Relaxed structures: Im-3m Cr(100) on Fm-3m LiBr(100)

8 cells of Cr(100) on 5 of LiBr(100), with [01-1] along [01-3]; the film is strained by +3.1% and +3.1% in the plane and −3.4% along its normal. The learned potential PET-MAD placed the film on the substrate, for up to three pairs of terminations. DFT then relaxed up to 6 Å on each side of the interface, with the rest of the substrate held and the rest of the film rigid, and the same atoms of each slab alone.

The interface (Br35Cr64Li35), relaxed in r2SCAN+rVV10:
134
Lattice="3.8478 7.6956 0 -7.6956 3.8478 0 0 0 43.2" pbc="T T F"
Br -1.922 1.92 7.085
Br -5.77 5.768 7.085
Br -1.922 5.768 7.085
Br 1.925 5.768 7.085
Br -1.922 9.615 7.085
Li -7.694 3.849 7.32
Li -3.846 3.849 7.32
Li 0.002 3.849 7.32
Li -3.846 7.697 7.32
Li 0.002 7.697 7.32
Li -1.912 1.931 9.799
Li -5.76 5.779 9.799
Li -1.912 5.779 9.799
Li 1.936 5.779 9.799
Li -1.912 9.627 9.799
Br -3.846 3.845 9.882
Br 0.002 3.845 9.882
Br -3.846 7.692 9.882
Br 0.002 7.692 9.882
Br -3.846 11.54 9.882
Li 0 0 12.565
Br -1.924 1.924 12.565
Li -3.848 3.848 12.565
Li 0 3.848 12.565
Br -5.772 5.772 12.565
Br -1.924 5.772 12.565
Br 1.924 5.772 12.565
Li -3.848 7.696 12.565
Li 0 7.696 12.565
Br -1.924 9.62 12.565
Br 0 0 15.286
Li -1.924 1.924 15.286
Br -3.848 3.848 15.286
Br 0 3.848 15.286
Li -5.772 5.772 15.286
Li -1.924 5.772 15.286
Li 1.924 5.772 15.286
Br -3.848 7.696 15.286
Br 0 7.696 15.286
Li -1.924 9.62 15.286
Li 0 0 18.007
Br -1.924 1.924 18.007
Li -3.848 3.848 18.007
Li 0 3.848 18.007
Br -5.772 5.772 18.007
Br -1.924 5.772 18.007
Br 1.924 5.772 18.007
Li -3.848 7.696 18.007
Li 0 7.696 18.007
Br -1.924 9.62 18.007
Li -1.929 1.925 20.705
Br -3.862 3.834 20.744
Br -0.003 3.847 20.714
Br -7.678 3.864 20.75
Li -5.776 5.811 20.721
Li -1.888 5.76 20.674
Li 1.884 5.783 20.678
Br -3.847 7.696 20.663
Br 0.005 7.697 20.712
Li -1.926 9.577 20.718
Li -3.829 7.674 23.309
Li -0.067 0.07 23.392
Li -3.811 3.767 23.387
Br -1.895 5.665 23.427
Br -5.69 5.933 23.433
Br 1.9 5.883 23.428
Br -2 9.454 23.434
Br -1.931 1.931 23.552
Li 0.145 3.99 23.628
Li -0.141 7.563 23.642
Cr -0.506 2.379 26.14
Cr -1.494 5.351 26.083
Cr 1.51 6.251 26.085
Cr -5.309 7.174 26.117
Cr -2.373 8.284 26.112
Cr 0.523 9.225 26.135
Cr -4.346 4.344 26.209
Cr -3.34 11.115 26.212
Cr 0.475 4.354 27.515
Cr -0.461 7.252 27.511
Cr -2.399 3.42 27.584
Cr -6.263 5.318 27.622
Cr -3.357 6.301 27.566
Cr 2.413 8.186 27.586
Cr -4.322 9.154 27.568
Cr -1.418 10.137 27.618
Cr -1.431 5.332 29.038
Cr 1.446 6.275 29.039
Cr -0.48 2.437 29.067
Cr -4.32 4.373 29.101
Cr -5.289 7.248 29.058
Cr -2.39 8.207 29.056
Cr 0.494 9.17 29.065
Cr -3.359 11.082 29.103
Cr -2.394 3.403 30.535
Cr 0.486 4.363 30.515
Cr -6.248 5.326 30.547
Cr -3.355 6.29 30.531
Cr -0.471 7.244 30.514
Cr 2.409 8.204 30.536
Cr -4.325 9.165 30.532
Cr -1.432 10.129 30.546
Cr -0.473 2.437 32.021
Cr -4.321 4.361 32.021
Cr -1.435 5.323 32.021
Cr 1.451 6.285 32.021
Cr -5.283 7.247 32.021
Cr -2.397 8.209 32.021
Cr 0.489 9.17 32.021
Cr -3.359 11.094 32.021
Cr -2.397 3.399 33.447
Cr 0.489 4.361 33.447
Cr -6.245 5.323 33.447
Cr -3.359 6.285 33.447
Cr -0.473 7.247 33.447
Cr 2.413 8.209 33.447
Cr -4.321 9.17 33.447
Cr -1.435 10.132 33.447
Cr -0.473 2.437 34.872
Cr -4.321 4.361 34.872
Cr -1.435 5.323 34.872
Cr 1.451 6.285 34.872
Cr -5.283 7.247 34.872
Cr -2.397 8.209 34.872
Cr 0.489 9.17 34.872
Cr -3.359 11.094 34.872
Cr -2.397 3.399 36.297
Cr 0.489 4.361 36.297
Cr -6.245 5.323 36.297
Cr -3.359 6.285 36.297
Cr -0.473 7.247 36.297
Cr 2.413 8.209 36.297
Cr -4.321 9.17 36.297
Cr -1.435 10.132 36.297

The strained slab of Im-3m Cr(100) alone (Cr64), relaxed in r2SCAN+rVV10:
64
Lattice="3.8478 7.6956 0 -7.6956 3.8478 0 0 0 23.04" pbc="T T F"
Cr -0.47 2.438 6.356
Cr -4.318 4.362 6.356
Cr -1.432 5.324 6.356
Cr 1.454 6.286 6.356
Cr -5.28 7.248 6.356
Cr -2.394 8.21 6.356
Cr 0.492 9.172 6.356
Cr -3.356 11.095 6.356
Cr -2.394 3.4 7.797
Cr 0.492 4.362 7.797
Cr -6.242 5.324 7.797
Cr -3.356 6.286 7.797
Cr -0.47 7.248 7.797
Cr 2.416 8.21 7.797
Cr -4.318 9.172 7.797
Cr -1.432 10.134 7.797
Cr -0.47 2.438 9.286
Cr -4.318 4.362 9.286
Cr -1.432 5.324 9.286
Cr 1.454 6.286 9.286
Cr -5.28 7.248 9.286
Cr -2.394 8.21 9.286
Cr 0.492 9.172 9.286
Cr -3.356 11.096 9.286
Cr -2.394 3.4 10.75
Cr 0.492 4.362 10.75
Cr -6.242 5.324 10.75
Cr -3.356 6.286 10.75
Cr -0.47 7.248 10.75
Cr 2.416 8.21 10.75
Cr -4.318 9.172 10.75
Cr -1.432 10.134 10.75
Cr -0.47 2.438 12.233
Cr -4.318 4.362 12.233
Cr -1.432 5.324 12.233
Cr 1.454 6.286 12.233
Cr -5.28 7.248 12.233
Cr -2.394 8.21 12.233
Cr 0.492 9.172 12.233
Cr -3.356 11.096 12.233
Cr -2.394 3.4 13.658
Cr 0.492 4.362 13.658
Cr -6.242 5.324 13.658
Cr -3.356 6.286 13.658
Cr -0.47 7.248 13.658
Cr 2.416 8.21 13.658
Cr -4.318 9.172 13.658
Cr -1.432 10.134 13.658
Cr -0.47 2.438 15.083
Cr -4.318 4.362 15.083
Cr -1.432 5.324 15.083
Cr 1.454 6.286 15.083
Cr -5.28 7.248 15.083
Cr -2.394 8.21 15.083
Cr 0.492 9.172 15.083
Cr -3.356 11.096 15.083
Cr -2.394 3.4 16.508
Cr 0.492 4.362 16.508
Cr -6.242 5.324 16.508
Cr -3.356 6.286 16.508
Cr -0.47 7.248 16.508
Cr 2.416 8.21 16.508
Cr -4.318 9.172 16.508
Cr -1.432 10.134 16.508
